Relaxed structures: CsRbPb2Bi2

Films of CsRbPb2Bi2 with (010) faces were cut to different thicknesses. Each has the bulk's composition, and bare surfaces. Indices refer to the conventional cell of the ordered crystal (Imm2). On the cubic axes of the simpler crystal in which Pb and Bi aren't told apart, (010) is of the type {110}. The in-plane lattice was held at the bulk's, and all atoms relaxed.

CsRbPb2Bi2 (Imm2), relaxed in PBEsol (VASP):
{"group": "Imm2", "cell": {"a": 6.744, "b": 7.013, "c": 9.761}, "sites": [["Bi", "4c", 0.2295, 0, 0.6285], ["Cs", "2a", 0, 0, 0.0105], ["Pb", "4d", 0, 0.2271, 0.398], ["Rb", "2b", 0, 0.5, 0.7562]]}

CsRbPb2Bi2 (Imm2), relaxed in r2SCAN (VASP):
{"group": "Imm2", "cell": {"a": 6.998, "b": 7.238, "c": 10.085}, "sites": [["Bi", "4c", 0.2179, 0, 0.6238], ["Cs", "2a", 0, 0, 0.01], ["Pb", "4d", 0, 0.2171, 0.4036], ["Rb", "2b", 0, 0.5, 0.7549]]}

The (010) surface of CsRbPb2Bi2 (Imm2), 7.0 Å film, relaxed in HSE06 (VASP):
12
Lattice="10.1901 0 0 0 7.0989 0 0 0 19.6912" pbc="T T F"
Pb 0.944 3.549 6.812
Cs 5.172 3.549 7.746
Rb 2.158 0 8.159
Bi 9.009 2.032 8.356
Bi 9.009 5.066 8.356
Pb 6.115 0 9.742
Pb 1.02 3.549 9.949
Bi 3.914 1.517 11.335
Bi 3.914 5.582 11.335
Rb 7.253 3.549 11.532
Cs 0.077 0 11.945
Pb 6.039 0 12.879

The (010) surface of CsRbPb2Bi2 (Imm2), 7.0 Å film, relaxed in PBEsol (VASP):
12
Lattice="9.7608 0 0 0 6.7434 0 0 0 19.6912" pbc="T T F"
Pb 0.91 3.372 6.763
Cs 4.935 3.372 7.723
Rb 2.164 0 8.165
Bi 8.571 1.821 8.32
Bi 8.571 4.922 8.32
Pb 5.89 0 9.791
Pb 1.01 3.372 9.9
Bi 3.691 1.551 11.371
Bi 3.691 5.193 11.371
Rb 7.045 3.372 11.527
Cs 0.055 0 11.968
Pb 5.79 0 12.928

The (010) surface of CsRbPb2Bi2 (Imm2), 7.0 Å film, relaxed in r2SCAN (VASP):
12
Lattice="10.0838 0 0 0 6.9982 0 0 0 19.6912" pbc="T T F"
Pb 0.985 3.499 6.803
Cs 5.103 3.499 7.721
Rb 2.163 0 8.189
Bi 8.898 1.972 8.292
Bi 8.898 5.026 8.292
Pb 6.023 0 9.752
Pb 0.981 3.499 9.94
Bi 3.856 1.527 11.399
Bi 3.856 5.471 11.399
Rb 7.205 3.499 11.502
Cs 0.061 0 11.97
Pb 6.027 0 12.888

The (010) surface of CsRbPb2Bi2 (Imm2), 10.5 Å film, relaxed in HSE06 (VASP):
18
Lattice="10.1901 0 0 0 7.0989 0 0 0 23.198" pbc="T T F"
Pb 0.816 3.549 6.383
Cs 5.163 3.549 7.952
Rb 2.157 0 8.104
Bi 9.005 2.035 8.105
Bi 9.005 5.064 8.105
Pb 1.097 3.549 9.557
Pb 6.072 0 10.053
Cs 10.071 0 11.599
Bi 3.845 1.521 11.599
Rb 7.733 3.549 11.599
Bi 3.845 5.578 11.599
Pb 6.072 0 13.145
Pb 1.097 3.549 13.641
Rb 2.157 0 15.094
Bi 9.005 2.035 15.093
Bi 9.005 5.064 15.093
Cs 5.163 3.549 15.246
Pb 0.816 3.549 16.815

The (010) surface of CsRbPb2Bi2 (Imm2), 10.5 Å film, relaxed in PBEsol (VASP):
18
Lattice="9.7608 0 0 0 6.7434 0 0 0 23.198" pbc="T T F"
Pb 0.78 3.372 6.445
Cs 4.916 3.372 7.9
Rb 2.16 0 8.139
Bi 8.552 1.824 8.161
Bi 8.552 4.92 8.161
Pb 1.067 3.372 9.62
Pb 5.896 0 10.045
Cs 9.715 0 11.599
Bi 3.664 1.559 11.599
Rb 7.356 3.372 11.599
Bi 3.664 5.185 11.599
Pb 5.896 0 13.153
Pb 1.067 3.372 13.578
Bi 8.552 1.824 15.037
Bi 8.552 4.92 15.037
Rb 2.16 0 15.059
Cs 4.916 3.372 15.298
Pb 0.78 3.372 16.753

The (010) surface of CsRbPb2Bi2 (Imm2), 10.5 Å film, relaxed in r2SCAN (VASP):
18
Lattice="10.0838 0 0 0 6.9982 0 0 0 23.198" pbc="T T F"
Pb 0.85 3.499 6.382
Cs 5.097 3.499 7.908
Rb 2.156 0 8.108
Bi 8.89 1.977 8.063
Bi 8.89 5.022 8.063
Pb 1.063 3.499 9.557
Pb 6.03 0 10.046
Cs 9.979 0 11.599
Bi 3.804 1.531 11.599
Rb 7.628 3.499 11.599
Bi 3.804 5.467 11.599
Pb 6.03 0 13.152
Pb 1.063 3.499 13.641
Rb 2.156 0 15.09
Bi 8.89 1.977 15.135
Bi 8.89 5.022 15.135
Cs 5.097 3.499 15.29
Pb 0.85 3.499 16.816

The (010) surface of CsRbPb2Bi2 (Imm2), 14.0 Å film, relaxed in HSE06 (VASP):
24
Lattice="10.1901 0 0 0 7.0989 0 0 0 26.7048" pbc="T T F"
Pb 0.818 3.549 6.474
Cs 5.154 3.549 7.821
Rb 2.143 0 8.096
Bi 8.987 2.035 8.166
Bi 8.987 5.064 8.166
Pb 1.069 3.549 9.636
Pb 6.059 0 9.834
Bi 3.867 1.52 11.446
Bi 3.867 5.579 11.446
Rb 7.668 3.549 11.593
Cs 10.09 0 11.703
Pb 6.105 0 12.952
Pb 1.01 3.549 13.752
Cs 4.995 3.549 15.002
Rb 2.573 0 15.112
Bi 8.962 2.029 15.259
Bi 8.962 5.07 15.259
Pb 0.964 3.549 16.871
Pb 6.165 0 17.069
Bi 3.892 1.514 18.539
Bi 3.892 5.584 18.539
Rb 7.239 3.549 18.609
Cs 0.059 0 18.883
Pb 5.913 0 20.231

The (010) surface of CsRbPb2Bi2 (Imm2), 14.0 Å film, relaxed in PBEsol (VASP):
24
Lattice="9.7608 0 0 0 6.7434 0 0 0 26.7048" pbc="T T F"
Pb 0.794 3.372 6.542
Cs 4.905 3.372 7.814
Rb 2.148 0 8.162
Bi 8.537 1.822 8.215
Bi 8.537 4.921 8.215
Pb 1.04 3.372 9.708
Pb 5.872 0 9.896
Bi 3.665 1.554 11.505
Bi 3.665 5.189 11.505
Rb 7.319 3.372 11.611
Cs 9.697 0 11.707
Pb 5.904 0 13.037
Pb 1.024 3.372 13.667
Cs 4.817 3.372 14.998
Rb 2.439 0 15.094
Bi 8.546 1.817 15.199
Bi 8.546 4.926 15.199
Pb 0.992 3.372 16.809
Pb 5.92 0 16.997
Bi 3.657 1.55 18.49
Rb 7.028 3.372 18.543
Bi 3.657 5.194 18.49
Cs 0.025 0 18.891
Pb 5.674 0 20.162

The (010) surface of CsRbPb2Bi2 (Imm2), 14.0 Å film, relaxed in r2SCAN (VASP):
24
Lattice="10.0838 0 0 0 6.9982 0 0 0 26.7048" pbc="T T F"
Pb 0.86 3.499 6.462
Cs 5.087 3.499 7.765
Rb 2.146 0 8.087
Bi 8.874 1.974 8.102
Bi 8.874 5.024 8.102
Pb 1.036 3.499 9.625
Pb 6.003 0 9.819
Bi 3.815 1.529 11.449
Bi 3.815 5.469 11.449
Rb 7.572 3.499 11.573
Cs 9.995 0 11.685
Pb 6.061 0 12.947
Pb 1.019 3.499 13.758
Cs 4.953 3.499 15.019
Rb 2.53 0 15.132
Bi 8.857 1.97 15.256
Bi 8.857 5.028 15.256
Pb 0.961 3.499 16.886
Pb 6.078 0 17.08
Bi 3.833 1.525 18.602
Rb 7.188 3.499 18.618
Bi 3.833 5.474 18.602
Cs 0.045 0 18.94
Pb 5.902 0 20.243
